Computed properties of SrCdH2O2F2 (Pm)

SrCdH2O2F2 was built from CaHOF (Pmn21; itself a constructed crystal) by replacing 50% of the Ca by Cd in an ordered pattern, then replacing Ca by Sr.

Method
We optimised the atoms and lattice with plane-wave r2SCAN in our DFT code, keeping the symmetry. We then ran the hybrid HSE06 (VASP) on the result. For comparison we relaxed it with PBEsol (our DFT code).

Computing times, on virtual CPUs of a shared AMD EPYC server
Method | k-points | One run
r2SCAN (our DFT code) | 8×5×6 | 64 s on 1 CPU
PBEsol (our DFT code) | 8×5×6 | 39 s on 1 CPU
r2SCAN+D3(BJ)-ATM (our DFT code) | 8×5×6 | 29 s on 1 CPU
mTASK (VASP) | 8×5×6 | not given
LC-ωPBE (VASP) | 4×3×3 | not given
HSE06 (VASP) | 4×3×3 | not given
RPA@r2SCAN (VASP) | n/a | not given
HSE06+BSE (VASP) | 8×5×6 | not given
One run is the wall time to compute the 8-atom cell from scratch, at fixed geometry with those k-points, plus any analysis of its bands, orbitals and charges, which differs between methods. The time of a method with +BSE in its name includes its semilocal bands and screening, but not the run whose gap it borrows. The RPA's time for a cell covers about twenty starts of its program, on the primitive cell and several k-meshes, which count as one run.

Structure
{"space_group": "Pm (No. 6)", "abc_angstrom": [4.976, 3.658, 5.695], "angles": [90, 90.86, 90], "sites": [["H", "1a", 0.0618, 0, 0.2168], ["H", "1b", 0.5693, 0.5, 0.7692], ["O", "1a", 0.2121, 0, 0.1097], ["O", "1b", 0.7344, 0.5, 0.863], ["F", "1a", 0.7782, 0, 0.4061], ["F", "1b", 0.2449, 0.5, 0.6145], ["Cd", "1a", 0.9881, 0, 0.769], ["Sr", "1b", 0.5057, 0.5, 0.2516]]}

Properties
Property | r2SCAN | HSE06 | PBEsol
Band gap (eV) | 3.75 | 4.93 | 3.11
Formation energy (eV/atom) | −2.224 | n/a | −2.086
Volume per atom (Å³) | 12.96 | n/a | 12.74
Mean static permittivity | 7.7 | n/a | 8.5

In r2SCAN the gap is nearly direct; the valence edge is mainly O p; the conduction edge is mainly Cd s and Sr s. LC-ωPBE typically makes a semiconductor's gap 4.5 eV too wide. The hybrid LC-ωPBE in the program VASP disagrees on the band gap, giving 10.53 eV. Excitons were added by the Bethe-Salpeter equation (HSE06+BSE, in VASP), on r2SCAN bands moved rigidly to the gap of HSE06. In tests, such excitons' binding energies lay 10 to 90% above those of published calculations. The ions are held still. In a polar crystal their screening weakens the real binding, at times severalfold if it is well under 1 eV. The equation's k-mesh and limited bands can put its refractive index 5% off, or 10% near the absorption edge. HSE06's gap is often 1 to 3 eV too narrow in a wide-gap crystal, and about 1 eV in a thin film, which puts the excitons too low by as much, and an index up to 15% too high. In HSE06+BSE, the lowest direct exciton's binding energy is 1.13 eV, the lowest bright exciton's energy is 3.83 eV and the mean refractive index at 589 nm is 1.67. The binding energy counts from the smallest direct gap, and that exciton is bright. The cohesive energies that follow leave out zero-point motion and spin-orbit coupling. Auxiliary-field quantum Monte Carlo (AFQMC, in our DFT code with VASP) gives a cohesive energy of 4.06 ± 0.10 eV/atom at the r2SCAN geometry, while PBEsol gives 4.22, r2SCAN gives 4.08, Hartree-Fock gives 2.79 and the RPA on Hartree-Fock's orbitals gives 3.80.

Stability
At 0 K, r2SCAN finds no imaginary vibration at the zone centre. The RPA's numerical error is about 5 meV per atom in a crystal with a clear gap and 15 in one without, or at times three times that, so it doesn't resolve smaller differences. In RPA@r2SCAN (VASP), at the r2SCAN geometry, this crystal's formation energy from the elements is −2.187 eV/atom.